Relaxed structures: Fm-3m Au(111) on F-43m BAs(111)A

16 cells of Au(111) on 12 of BAs(111)A, with [1-10] along [2-1-1]; the film is strained by +0.7% and +0.7% in the plane and −1.0% along its normal. The learned potential PET-MAD placed the film on the substrate, for up to three pairs of terminations. DFT then relaxed up to 6 Å on each side of the interface, with the rest of the substrate held and the rest of the film rigid, and the same atoms of each slab alone.

The interface (As96Au80B96), relaxed in r2SCAN+rVV10:
272
Lattice="10.1409 5.8548 0 -10.1409 5.8548 0 0 0 46.08" pbc="T T F"
As -1.716 1.001 6.573
As -3.377 3.866 6.573
As 3.383 3.866 6.573
As -8.412 6.844 6.572
As -1.651 6.844 6.572
As 5.11 6.844 6.572
As -5.096 6.856 6.573
As 1.665 6.856 6.573
As 0.003 9.721 6.573
B -3.379 1.95 7.563
B -6.759 7.805 7.563
B 0.002 7.805 7.563
B 0.006 1.071 7.744
B -9.21 5.318 7.747
B -4.308 5.317 7.744
B -2.45 5.318 7.747
B 2.452 5.317 7.744
B 4.311 5.318 7.747
B -3.374 6.926 7.744
B 3.386 6.926 7.744
B -0.928 11.172 7.744
As 0.001 1.909 9.633
As 3.379 1.951 9.606
As -8.487 4.903 9.633
As -5.032 4.901 9.633
As -1.727 4.903 9.633
As 1.728 4.901 9.633
As 5.034 4.903 9.633
As 8.489 4.901 9.633
As -3.379 7.764 9.633
As -0.001 7.806 9.606
As 3.381 7.764 9.633
As 6.76 7.806 9.606
B -1.696 2.924 10.291
B 1.695 2.923 10.291
B 5.065 2.924 10.291
B -6.761 5.858 10.29
B 0 5.858 10.29
B 6.76 5.858 10.29
B -1.685 8.778 10.291
B 1.685 8.778 10.291
B 5.075 8.778 10.291
B 0 0 10.445
B -3.38 5.855 10.445
B 3.38 5.855 10.445
As 0 0 12.406
As -5.07 2.927 12.406
As -1.69 2.927 12.406
As 1.69 2.927 12.406
As 5.07 2.927 12.406
As -6.761 5.855 12.406
As -3.38 5.855 12.406
As 0 5.855 12.406
As 3.38 5.855 12.406
As 6.761 5.855 12.406
As -1.69 8.782 12.406
As 1.69 8.782 12.406
B -1.69 0.976 13.096
B 1.69 0.976 13.096
B -6.761 3.903 13.096
B -3.38 3.903 13.096
B 0 3.903 13.096
B 3.38 3.903 13.096
B 6.761 3.903 13.096
B -5.07 6.831 13.096
B -1.69 6.831 13.096
B 1.69 6.831 13.096
B 5.07 6.831 13.096
B 0 9.758 13.096
As -1.69 0.976 15.166
As 1.69 0.976 15.166
As -6.761 3.903 15.166
As -3.38 3.903 15.166
As 0 3.903 15.166
As 3.38 3.903 15.166
As 6.761 3.903 15.166
As -5.07 6.831 15.166
As -1.69 6.831 15.166
As 1.69 6.831 15.166
As 5.07 6.831 15.166
As 0 9.758 15.166
B -3.38 1.952 15.856
B 0 1.952 15.856
B 3.38 1.952 15.856
B -8.451 4.879 15.856
B -5.07 4.879 15.856
B -1.69 4.879 15.856
B 1.69 4.879 15.856
B 5.07 4.879 15.856
B 8.451 4.879 15.856
B -3.38 7.806 15.856
B 0 7.806 15.856
B 3.38 7.806 15.856
As -3.38 1.952 17.926
As 0 1.952 17.926
As 3.38 1.952 17.926
As -8.451 4.879 17.926
As -5.07 4.879 17.926
As -1.69 4.879 17.926
As 1.69 4.879 17.926
As 5.07 4.879 17.926
As 8.451 4.879 17.926
As -3.38 7.806 17.926
As 0 7.806 17.926
As 3.38 7.806 17.926
B 0 0 18.616
B -5.07 2.927 18.616
B -1.69 2.927 18.616
B 1.69 2.927 18.616
B 5.07 2.927 18.616
B -6.761 5.855 18.616
B -3.38 5.855 18.616
B 0 5.855 18.616
B 3.38 5.855 18.616
B 6.761 5.855 18.616
B -1.69 8.782 18.616
B 1.69 8.782 18.616
As 0 0 20.686
As -5.07 2.927 20.686
As -1.69 2.927 20.686
As 1.69 2.927 20.686
As 5.07 2.927 20.686
As -6.761 5.855 20.686
As -3.38 5.855 20.686
As 0 5.855 20.686
As 3.38 5.855 20.686
As 6.761 5.855 20.686
As -1.69 8.782 20.686
As 1.69 8.782 20.686
B -1.69 0.976 21.376
B 1.69 0.976 21.376
B -6.761 3.903 21.376
B -3.38 3.903 21.376
B 0 3.903 21.376
B 3.38 3.903 21.376
B 6.761 3.903 21.376
B -5.07 6.831 21.376
B -1.69 6.831 21.376
B 1.69 6.831 21.376
B 5.07 6.831 21.376
B 0 9.758 21.376
As -1.687 0.984 23.43
As 6.746 3.91 23.383
As -5.085 6.829 23.446
As -1.681 6.832 23.43
As 0.002 9.748 23.434
As 1.682 0.974 23.479
As -6.767 3.91 23.467
As -3.376 3.909 23.46
As 0.005 3.905 23.476
As 3.369 3.884 23.455
As 1.702 6.828 23.474
As 5.065 6.841 23.451
B 8.431 4.873 24.024
B -3.381 7.826 24.027
B -3.37 1.949 24.121
B -5.068 4.884 24.139
B -1.685 4.896 24.148
B 5.062 4.87 24.071
B 0 7.801 24.136
B -0.013 1.946 24.171
B 1.706 4.871 24.171
B -6.767 7.792 24.196
B 3.388 7.824 24.18
B 1.668 10.73 24.158
As 8.402 4.86 26.047
As -3.383 7.862 26.048
As 5.061 4.869 26.121
As -3.353 1.956 26.222
As -5.06 4.907 26.236
As 0.008 7.796 26.237
As -0.038 1.94 26.285
As -1.678 4.936 26.256
As 1.734 4.856 26.288
As -6.78 7.768 26.348
As 3.406 7.843 26.292
As 1.627 10.716 26.267
B 6.737 5.825 26.763
B -3.383 5.983 26.809
B -5.049 8.782 26.824
B -1.704 8.8 26.767
B -4.999 2.965 26.922
B -1.7 2.989 26.937
B -6.795 5.786 26.932
B 10.001 5.799 26.864
B 0.058 5.862 26.931
B 3.462 5.868 26.897
B 1.658 2.89 26.997
B 1.667 8.764 26.96
As -3.461 6.68 28.748
As -0.818 11.192 28.796
Au -4.026 2.912 28.905
Au -6.813 4.782 28.87
Au 6.565 5.644 28.929
As 4.032 5.967 28.899
Au -1.392 3.707 28.99
Au 0.731 5.734 28.999
Au -4.817 8.786 28.996
Au -1.754 8.847 28.963
Au 1.189 2.744 29.094
Au 1.324 8.568 29.093
Au -1.756 1.359 30.245
Au -1.54 6.35 30.243
Au -6.852 7.157 30.18
Au 3.846 8.138 30.169
Au 3.222 4.146 30.258
Au -9.117 5.479 30.332
Au -4.538 5.221 30.361
Au -0.187 4.066 31.678
Au -2.637 8.457 31.98
Au 7.448 5.465 32.239
Au 5.049 4.004 32.345
Au 2.195 8.486 32.304
Au -0.12 1.19 32.433
Au -2.725 2.622 32.387
Au 2.283 2.682 32.395
Au -5.34 3.781 32.41
Au 2.304 5.591 32.383
Au 4.957 6.813 32.362
Au -0.134 6.957 32.426
Au -5.134 7.065 32.395
Au -0.251 9.867 32.351
Au -2.709 5.431 32.489
Au -7.585 5.51 32.471
Au 1.513 1.095 34.711
Au -1.022 2.559 34.711
Au 4.048 2.559 34.711
Au -3.558 4.022 34.711
Au 1.513 4.022 34.711
Au 6.583 4.022 34.711
Au -6.093 5.486 34.711
Au -1.023 5.486 34.711
Au 4.048 5.486 34.711
Au 9.118 5.486 34.711
Au -3.558 6.95 34.711
Au 1.513 6.95 34.711
Au 6.583 6.95 34.711
Au -1.022 8.414 34.711
Au 4.048 8.414 34.711
Au 1.513 9.877 34.711
Au -1.866 1.091 37.056
Au -4.401 2.554 37.056
Au 0.669 2.554 37.056
Au -6.936 4.018 37.056
Au -1.866 4.018 37.056
Au 3.204 4.018 37.056
Au -9.472 5.482 37.056
Au -4.401 5.482 37.056
Au 0.669 5.482 37.056
Au 5.74 5.482 37.056
Au -6.936 6.945 37.056
Au -1.866 6.945 37.056
Au 3.204 6.945 37.056
Au -4.401 8.409 37.056
Au 0.669 8.409 37.056
Au -1.866 9.873 37.056
Au -0.174 1.091 39.454
Au -2.709 2.555 39.454
Au 2.361 2.555 39.454
Au -5.245 4.019 39.454
Au -0.174 4.019 39.454
Au 4.896 4.019 39.454
Au -7.78 5.482 39.454
Au -2.709 5.482 39.454
Au 2.361 5.482 39.454
Au 7.431 5.482 39.454
Au -5.245 6.946 39.454
Au -0.174 6.946 39.454
Au 4.896 6.946 39.454
Au -2.709 8.41 39.454
Au 2.361 8.41 39.454
Au -0.174 9.873 39.454

The strained slab of Fm-3m Au(111) alone (Au80), relaxed in r2SCAN+rVV10:
80
Lattice="10.1409 5.8548 0 -10.1409 5.8548 0 0 0 23.04" pbc="T T F"
Au -1.889 1.1 6.843
Au -4.424 2.563 6.843
Au 0.646 2.565 6.843
Au -6.959 4.027 6.843
Au -1.889 4.028 6.843
Au 3.182 4.027 6.843
Au -9.494 5.492 6.843
Au -4.424 5.491 6.843
Au 0.647 5.491 6.842
Au 5.717 5.491 6.843
Au -6.959 6.955 6.843
Au -1.888 6.955 6.843
Au 3.182 6.955 6.843
Au -4.424 8.418 6.843
Au 0.647 8.418 6.843
Au -1.888 9.882 6.843
Au -0.179 1.099 9.204
Au -2.715 2.562 9.204
Au 2.355 2.562 9.204
Au -5.25 4.026 9.204
Au -0.18 4.027 9.204
Au 4.89 4.026 9.204
Au -7.785 5.49 9.204
Au -2.715 5.49 9.204
Au 2.355 5.49 9.204
Au 7.426 5.49 9.204
Au -5.25 6.954 9.204
Au -0.18 6.954 9.204
Au 4.891 6.953 9.204
Au -2.715 8.417 9.204
Au 2.356 8.417 9.204
Au -0.179 9.881 9.204
Au 1.512 1.097 11.529
Au -1.023 2.561 11.529
Au 4.048 2.561 11.529
Au -3.558 4.025 11.529
Au 1.512 4.025 11.529
Au 6.583 4.025 11.529
Au -6.093 5.489 11.529
Au -1.023 5.489 11.529
Au 4.048 5.489 11.529
Au 9.118 5.489 11.529
Au -3.558 6.952 11.529
Au 1.512 6.952 11.529
Au 6.583 6.952 11.529
Au -1.023 8.416 11.529
Au 4.048 8.416 11.529
Au 1.512 9.88 11.529
Au -1.866 1.093 13.874
Au -4.402 2.557 13.874
Au 0.669 2.557 13.874
Au -6.937 4.02 13.874
Au -1.866 4.02 13.874
Au 3.204 4.02 13.874
Au -9.472 5.484 13.874
Au -4.402 5.484 13.874
Au 0.669 5.484 13.874
Au 5.739 5.484 13.874
Au -6.937 6.948 13.874
Au -1.866 6.948 13.874
Au 3.204 6.948 13.874
Au -4.402 8.412 13.874
Au 0.669 8.412 13.874
Au -1.866 9.875 13.874
Au -0.175 1.094 16.272
Au -2.71 2.557 16.272
Au 2.361 2.557 16.272
Au -5.245 4.021 16.272
Au -0.175 4.021 16.272
Au 4.896 4.021 16.272
Au -7.78 5.485 16.272
Au -2.71 5.485 16.272
Au 2.361 5.485 16.272
Au 7.431 5.485 16.272
Au -5.245 6.949 16.272
Au -0.175 6.949 16.272
Au 4.896 6.949 16.272
Au -2.71 8.412 16.272
Au 2.36 8.412 16.272
Au -0.175 9.876 16.272

The interface (As96Au80B96), relaxed in r2SCAN+rVV10:
272
Lattice="10.1409 5.8548 0 -10.1409 5.8548 0 0 0 46.08" pbc="T T F"
B -0.001 1.955 6.839
B -3.381 7.81 6.839
B 3.38 7.81 6.839
As -3.376 3.907 7.307
As 3.384 3.907 7.307
As 0.004 9.762 7.307
As -1.651 0.999 7.588
As 1.657 1.001 7.593
As 0.003 3.866 7.595
As -5.031 6.854 7.588
As -1.723 6.856 7.593
As 1.73 6.854 7.588
As 5.038 6.856 7.593
As -3.378 9.721 7.595
As 3.383 9.721 7.595
B -3.377 2.045 8.19
B 3.383 2.045 8.19
B -4.987 4.835 8.189
B -1.767 4.835 8.19
B 1.773 4.835 8.189
B 4.994 4.835 8.19
B 0.003 7.9 8.19
B -1.607 10.69 8.189
B 1.613 10.69 8.19
B 0.006 1.957 8.593
B -3.374 7.812 8.593
B 3.386 7.812 8.593
As -3.377 1.963 10.321
As 3.384 1.963 10.321
As -5.061 4.877 10.322
As -1.695 4.878 10.322
As 1.699 4.877 10.322
As 5.066 4.878 10.322
As 0.004 7.818 10.321
As -1.681 10.732 10.322
As 1.685 10.733 10.322
As 0.002 1.953 10.531
As -3.379 7.808 10.531
As 3.382 7.808 10.531
B -6.759 5.855 11.023
B 0.001 5.855 11.023
B 6.762 5.855 11.023
B -5.045 2.942 11.069
B -1.713 2.944 11.069
B 1.716 2.942 11.069
B 5.047 2.944 11.069
B -3.379 5.826 11.069
B 3.382 5.826 11.069
B -1.664 8.797 11.069
B 1.667 8.799 11.069
B 0.002 11.681 11.069
As 0 0 13.126
As -5.07 2.927 13.126
As -1.69 2.927 13.126
As 1.69 2.927 13.126
As 5.07 2.927 13.126
As -6.761 5.855 13.126
As -3.38 5.855 13.126
As 0 5.855 13.126
As 3.38 5.855 13.126
As 6.761 5.855 13.126
As -1.69 8.782 13.126
As 1.69 8.782 13.126
B -1.69 0.976 13.816
B 1.69 0.976 13.816
B -6.761 3.903 13.816
B -3.38 3.903 13.816
B 0 3.903 13.816
B 3.38 3.903 13.816
B 6.761 3.903 13.816
B -5.07 6.831 13.816
B -1.69 6.831 13.816
B 1.69 6.831 13.816
B 5.07 6.831 13.816
B 0 9.758 13.816
As -1.69 0.976 15.886
As 1.69 0.976 15.886
As -6.761 3.903 15.886
As -3.38 3.903 15.886
As 0 3.903 15.886
As 3.38 3.903 15.886
As 6.761 3.903 15.886
As -5.07 6.831 15.886
As -1.69 6.831 15.886
As 1.69 6.831 15.886
As 5.07 6.831 15.886
As 0 9.758 15.886
B -3.38 1.952 16.576
B 0 1.952 16.576
B 3.38 1.952 16.576
B -8.451 4.879 16.576
B -5.07 4.879 16.576
B -1.69 4.879 16.576
B 1.69 4.879 16.576
B 5.07 4.879 16.576
B 8.451 4.879 16.576
B -3.38 7.806 16.576
B 0 7.806 16.576
B 3.38 7.806 16.576
As -3.38 1.952 18.646
As 0 1.952 18.646
As 3.38 1.952 18.646
As -8.451 4.879 18.646
As -5.07 4.879 18.646
As -1.69 4.879 18.646
As 1.69 4.879 18.646
As 5.07 4.879 18.646
As 8.451 4.879 18.646
As -3.38 7.806 18.646
As 0 7.806 18.646
As 3.38 7.806 18.646
B 0 0 19.336
B -5.07 2.927 19.336
B -1.69 2.927 19.336
B 1.69 2.927 19.336
B 5.07 2.927 19.336
B -6.761 5.855 19.336
B -3.38 5.855 19.336
B 0 5.855 19.336
B 3.38 5.855 19.336
B 6.761 5.855 19.336
B -1.69 8.782 19.336
B 1.69 8.782 19.336
As 0 0 21.406
As -5.07 2.927 21.406
As -1.69 2.927 21.406
As 1.69 2.927 21.406
As 5.07 2.927 21.406
As -6.761 5.855 21.406
As -3.38 5.855 21.406
As 0 5.855 21.406
As 3.38 5.855 21.406
As 6.761 5.855 21.406
As -1.69 8.782 21.406
As 1.69 8.782 21.406
B -1.69 0.976 22.096
B 1.69 0.976 22.096
B -6.761 3.903 22.096
B -3.38 3.903 22.096
B 0 3.903 22.096
B 3.38 3.903 22.096
B 6.761 3.903 22.096
B -5.07 6.831 22.096
B -1.69 6.831 22.096
B 1.69 6.831 22.096
B 5.07 6.831 22.096
B 0 9.758 22.096
As 3.381 3.887 24.134
As -8.437 6.837 24.132
As -5.083 6.837 24.132
As -6.76 3.919 24.18
As -3.364 3.908 24.187
As 0.014 3.895 24.173
As -1.686 6.817 24.182
As 1.702 6.842 24.185
As 5.061 6.839 24.187
As 8.448 6.815 24.183
As -3.393 9.75 24.173
As -0.014 9.764 24.185
B 0.022 1.93 24.82
B -3.378 1.95 24.844
B -8.457 4.908 24.827
B -5.062 4.909 24.827
B 1.718 4.871 24.823
B 5.043 4.869 24.825
B -3.4 7.786 24.821
B 0.001 7.807 24.84
B -1.662 4.866 24.923
B 8.425 4.864 24.922
B -6.76 7.805 24.86
B 3.382 7.83 24.93
As 0.132 1.804 26.867
As -3.378 1.953 26.911
As 1.895 4.84 26.875
As 4.871 4.836 26.878
As -8.527 5.088 26.88
As -4.999 5.085 26.88
As -3.51 7.652 26.868
As 0.001 7.808 26.905
As 3.381 1.954 26.992
As -1.973 10.569 27.05
As -1.405 4.717 27.052
As 3.38 8.16 27.059
B -1.582 2.699 27.639
B 1.688 2.933 27.591
B -4.917 3.146 27.632
B -6.763 5.858 27.593
B 0.256 5.879 27.628
B 6.509 5.878 27.629
B -1.795 8.553 27.634
B -5.064 8.782 27.591
B 1.538 9.002 27.627
Au -1.625 2.161 29.732
Au 1.009 3.319 29.659
Au -4.421 3.376 29.724
Au -1.886 4.975 29.723
Au 8.613 4.988 29.726
Au -6.773 5.056 29.668
Au 0.68 6.204 29.723
Au 6.057 6.185 29.724
Au 3.398 7.595 29.712
Au -1.733 8.017 29.723
Au -4.385 9.166 29.661
Au 1.04 9.203 29.717
Au 0.848 0.493 29.884
Au 3.375 4.859 29.866
Au -4.255 6.349 29.886
Au -6.766 7.801 29.918
Au -2.615 3.432 32.125
Au -0.064 4.841 32.101
Au -2.515 6.385 32.131
Au 2.456 6.354 32.129
Au 7.629 6.369 32.112
Au 5.054 7.746 32.103
Au -0.024 7.806 32.115
Au -2.582 9.313 32.114
Au 2.562 9.253 32.103
Au -0.011 10.674 32.135
Au -0.054 1.98 32.162
Au 2.48 3.424 32.207
Au -5.108 4.841 32.161
Au 5.07 4.889 32.158
Au -7.628 6.31 32.209
Au -5.075 7.827 32.209
Au 1.635 1.951 34.475
Au -0.9 3.414 34.475
Au 4.17 3.414 34.475
Au -3.436 4.878 34.475
Au 1.635 4.878 34.475
Au 6.705 4.878 34.475
Au -5.971 6.342 34.475
Au -0.9 6.342 34.475
Au 4.17 6.342 34.475
Au 9.241 6.342 34.475
Au -3.436 7.806 34.475
Au 1.635 7.806 34.475
Au 6.705 7.806 34.475
Au -0.9 9.269 34.475
Au 4.17 9.269 34.475
Au 1.635 10.733 34.475
Au 0.791 0.483 36.82
Au -1.744 1.946 36.82
Au 3.327 1.946 36.82
Au -4.279 3.41 36.82
Au 0.791 3.41 36.82
Au 5.862 3.41 36.82
Au -6.814 4.874 36.82
Au -1.744 4.874 36.82
Au 3.327 4.874 36.82
Au 8.397 4.874 36.82
Au -4.279 6.337 36.82
Au 0.791 6.337 36.82
Au 5.862 6.337 36.82
Au -1.744 7.801 36.82
Au 3.327 7.801 36.82
Au 0.791 9.265 36.82
Au -0.052 1.947 39.219
Au -2.587 3.411 39.219
Au 2.483 3.411 39.219
Au -5.122 4.874 39.219
Au -0.052 4.874 39.219
Au 5.018 4.874 39.219
Au -7.658 6.338 39.219
Au -2.587 6.338 39.219
Au 2.483 6.338 39.219
Au 7.554 6.338 39.219
Au -5.122 7.802 39.219
Au -0.052 7.802 39.219
Au 5.018 7.802 39.219
Au -2.587 9.265 39.219
Au 2.483 9.265 39.219
Au -0.052 10.729 39.219
